Relaxed crystal structures

Mo2Si (I4/mcm), relaxed in r2SCAN:
{"group": "I4/mcm", "cell": {"a": 5.935, "c": 4.917}, "sites": [["Mo", "8h", 0.1574, 0.6574, 0], ["Si", "4a", 0, 0, 0.25]]}

Mo2C (I4/mcm), relaxed in r2SCAN:
{"group": "I4/mcm", "cell": {"a": 5.244, "c": 5.114}, "sites": [["Mo", "8h", 0.1777, 0.6777, 0], ["C", "4a", 0, 0, 0.25]]}

W2Si (P-31m), relaxed in r2SCAN:
{"group": "P-31m", "cell": {"a": 5.834, "c": 5.393}, "sites": [["W", "6k", 0.387, 0, 0.187], ["Si", "1a", 0, 0, 0], ["Si", "2d", "1/3", "2/3", 0.5]]}

W2C (I4/mcm), relaxed in r2SCAN:
{"group": "I4/mcm", "cell": {"a": 5.269, "c": 5.144}, "sites": [["W", "8h", 0.1774, 0.6774, 0], ["C", "4a", 0, 0, 0.25]]}

Mo2Si (P-31m), relaxed in r2SCAN:
{"group": "P-31m", "cell": {"a": 5.863, "c": 5.318}, "sites": [["Mo", "6k", 0.388, 0, 0.186], ["Si", "1a", 0, 0, 0], ["Si", "2d", "1/3", "2/3", 0.5]]}
